Relaxed crystal structures

MgAlGeN3 (R3m), relaxed in r2SCAN:
{"group": "R3m", "cell": {"a": 3.165, "c": 23.614}, "sites": [["Mg", "3a", 0, 0, 0], ["Al", "3a", 0, 0, 0.2247], ["Ge", "3a", 0, 0, 0.4404], ["N", "3a", 0, 0, 0.1401], ["N", "3a", 0, 0, 0.3669], ["N", "3a", 0, 0, 0.9105]]}

MgAlGeN3 (Pna21), relaxed in r2SCAN:
{"group": "Pna2_1", "cell": {"a": 16.408, "b": 6.448, "c": 5.107}, "sites": [["Ge", "4a", 0.026, 0.124, 0.0035], ["Mg", "4a", 0.0308, 0.6258, -0.0066], ["Al", "4a", 0.1946, 0.3868, -0.0016], ["Al", "4a", 0.1953, 0.8889, -0.0013], ["Ge", "4a", 0.3567, 0.14, 0], ["Mg", "4a", 0.3591, 0.6353, -0.0075], ["N", "4a", 0.0227, 0.1087, 0.3658], ["N", "4a", 0.0331, 0.6402, 0.4023], ["N", "4a", 0.1965, 0.4074, 0.3692], ["N", "4a", 0.1988, 0.8681, 0.3687], ["N", "4a", 0.3492, 0.1375, 0.3662], ["N", "4a", 0.3635, 0.6393, 0.4077]]}

MgAlGeN3 (P21), relaxed in r2SCAN:
{"group": "P2_1", "cell": {"a": 5.449, "b": 5.104, "c": 29.186, "beta": 90.08}, "sites": [["Ge", "2a", 0.074, 0.0017, 0.0289], ["Mg", "2a", 0.417, 0.4927, 0.0281], ["Ge", "2a", 0.5745, 0.0021, 0.0855], ["Mg", "2a", 0.9178, 0.4927, 0.0859], ["Mg", "2a", 0.0843, -0.0077, 0.1428], ["Ge", "2a", 0.4281, 0.5018, 0.1428], ["Mg", "2a", 0.5857, -0.0073, 0.2004], ["Ge", "2a", 0.9286, 0.5, 0.1996], ["Ge", "2a", 0.0801, 0.0025, 0.2576], ["Mg", "2a", 0.4212, 0.4921, 0.2564], ["Ge", "2a", 0.5746, 0.0125, 0.314], ["Mg", "2a", 0.918, 0.491, 0.3136], ["Al", "2a", 0.0843, 0.0069, 0.3681], ["Al", "2a", 0.4156, 0.4915, 0.3688], ["Al", "2a", 0.5879, -0.0003, 0.4209], ["Al", "2a", 0.92, 0.4961, 0.4213], ["Al", "2a", 0.0844, -0.0015, 0.4731], ["Al", "2a", 0.4168, 0.4968, 0.4739], ["N", "2a", 0.0585, 0.364, 0.0242], ["N", "2a", 0.4023, 0.9013, 0.033], ["N", "2a", 0.5592, 0.3645, 0.0897], ["N", "2a", 0.9028, 0.9017, 0.0815], ["N", "2a", 0.0997, 0.402, 0.1469], ["N", "2a", 0.4433, 0.8646, 0.1386], ["N", "2a", 0.6006, 0.4007, 0.195], ["N", "2a", 0.9439, 0.8628, 0.2052], ["N", "2a", 0.0633, 0.3629, 0.2521], ["N", "2a", 0.4073, 0.8993, 0.2617], ["N", "2a", 0.5654, 0.3687, 0.3164], ["N", "2a", 0.912, 0.9055, 0.3123], ["N", "2a", 0.0953, 0.3714, 0.3715], ["N", "2a", 0.4188, 0.8735, 0.3669], ["N", "2a", 0.5891, 0.3754, 0.4218], ["N", "2a", 0.9167, 0.8746, 0.4198], ["N", "2a", 0.0862, 0.3757, 0.4748], ["N", "2a", 0.4153, 0.8753, 0.4728]]}

MgAlGeN3 (P21), relaxed in r2SCAN:
{"group": "P2_1", "cell": {"a": 6.436, "b": 5.109, "c": 8.39, "beta": 102.11}, "sites": [["Ge", "2a", 0.8908, 0.0017, 0.0545], ["Mg", "2a", 0.3896, -0.0056, 0.0575], ["Al", "2a", 0.7141, 0.0001, 0.3884], ["Al", "2a", 0.225, 0.0006, 0.3906], ["Ge", "2a", 0.5623, 0.003, 0.7138], ["Mg", "2a", 0.0581, -0.0067, 0.7213], ["N", "2a", 0.9053, 0.3629, 0.0447], ["N", "2a", 0.3766, 0.4007, 0.0659], ["N", "2a", 0.7039, 0.3722, 0.391], ["N", "2a", 0.2359, 0.3719, 0.3968], ["N", "2a", 0.557, 0.3688, 0.7076], ["N", "2a", 0.0621, 0.4071, 0.7212]]}

MgAlGeN3 (P21), relaxed in r2SCAN:
{"group": "P2_1", "cell": {"a": 6.445, "b": 5.104, "c": 24.686, "beta": 93.37}, "sites": [["Ge", "2a", 0.1306, 0.0009, 0.0169], ["Ge", "2a", 0.402, 0.0009, 0.1305], ["Ge", "2a", 0.1797, 0.002, 0.244], ["Ge", "2a", 0.2877, 0.0027, 0.6781], ["Ge", "2a", 0.0791, 0.0022, 0.7908], ["Ge", "2a", 0.3519, 0.0008, 0.9037], ["Mg", "2a", 0.6266, -0.0077, 0.0201], ["Mg", "2a", 0.9076, -0.0068, 0.1327], ["Mg", "2a", 0.681, -0.0062, 0.2456], ["Mg", "2a", 0.7928, -0.0072, 0.6811], ["Mg", "2a", 0.5763, -0.0065, 0.7943], ["Mg", "2a", 0.8568, -0.0075, 0.907], ["Al", "2a", 0.4701, 0.0001, 0.3563], ["Al", "2a", 0.9654, 0.0006, 0.3562], ["Al", "2a", 0.242, -0.0019, 0.4633], ["Al", "2a", 0.7416, -0.0011, 0.4638], ["Al", "2a", 0.5133, -0.0013, 0.571], ["Al", "2a", 0.0183, -0.0012, 0.5704], ["N", "2a", 0.1115, 0.3626, 0.0141], ["N", "2a", 0.42, 0.3623, 0.1272], ["N", "2a", 0.1636, 0.3641, 0.2401], ["N", "2a", 0.2902, 0.3692, 0.6749], ["N", "2a", 0.0588, 0.3637, 0.7889], ["N", "2a", 0.3705, 0.3625, 0.9008], ["N", "2a", 0.6477, 0.3991, 0.0236], ["N", "2a", 0.8884, 0.3993, 0.1366], ["N", "2a", 0.6962, 0.4018, 0.2491], ["N", "2a", 0.7889, 0.4084, 0.6818], ["N", "2a", 0.597, 0.4, 0.7964], ["N", "2a", 0.8372, 0.399, 0.9104], ["N", "2a", 0.4847, 0.3725, 0.3567], ["N", "2a", 0.9519, 0.3723, 0.3582], ["N", "2a", 0.2422, 0.3772, 0.4627], ["N", "2a", 0.7415, 0.3777, 0.4645], ["N", "2a", 0.5175, 0.377, 0.5709], ["N", "2a", 0.0145, 0.3771, 0.5709]]}

MgAlGeN3 (P61), relaxed in r2SCAN:
{"group": "P6_1", "cell": {"a": 5.55, "c": 15.169}, "sites": [["Mg", "6a", 0.3295, -0.0015, 0], ["Al", "6a", -0.0057, 0.3423, 0.0077], ["Ge", "6a", 0.6732, 0.6738, 0.002], ["N", "6a", 0.3275, 0.9693, 0.1338], ["N", "6a", 0.9626, 0.3313, 0.1345], ["N", "6a", 0.6903, 0.6973, 0.1272]]}

MgAlGeN3 (Pna21), relaxed in r2SCAN:
{"group": "Pna2_1", "cell": {"a": 5.545, "b": 9.62, "c": 5.076}, "sites": [["Mg", "4a", 0.3323, 0.0017, 0], ["Al", "4a", 0.8386, 0.1669, 0.0038], ["Ge", "4a", 0.8319, 0.8327, 0.0127], ["N", "4a", 0.8512, 0.1828, 0.3791], ["N", "4a", 0.8446, 0.817, 0.3776], ["N", "4a", 0.3022, 0.0021, 0.4132]]}

MgAlGeN3 (I-42d), relaxed in r2SCAN:
{"group": "I-42d", "cell": {"a": 4.549, "c": 26.073}, "sites": [["Al", "4a", 0, 0, 0], ["Al", "4b", 0, 0, 0.5], ["Mg", "8c", 0, 0, 0.1685], ["Ge", "8c", 0, 0, 0.3328], ["N", "8d", 0.2789, 0.25, 0.125], ["N", "16e", 0.2676, 0.7723, 0.039]]}

MgAlGeN3 (P21), relaxed in r2SCAN:
{"group": "P2_1", "cell": {"a": 5.557, "b": 5.064, "c": 5.552, "beta": 119.98}, "sites": [["Mg", "2a", 0.3298, 0, 0.3344], ["Al", "2a", 0.0007, 0.0099, 0.6662], ["Ge", "2a", 0.6701, 0.0059, 0.0041], ["N", "2a", 0.034, 0.3809, 0.6677], ["N", "2a", 0.6632, 0.3781, 0.0288], ["N", "2a", 0.3045, 0.4144, 0.301]]}
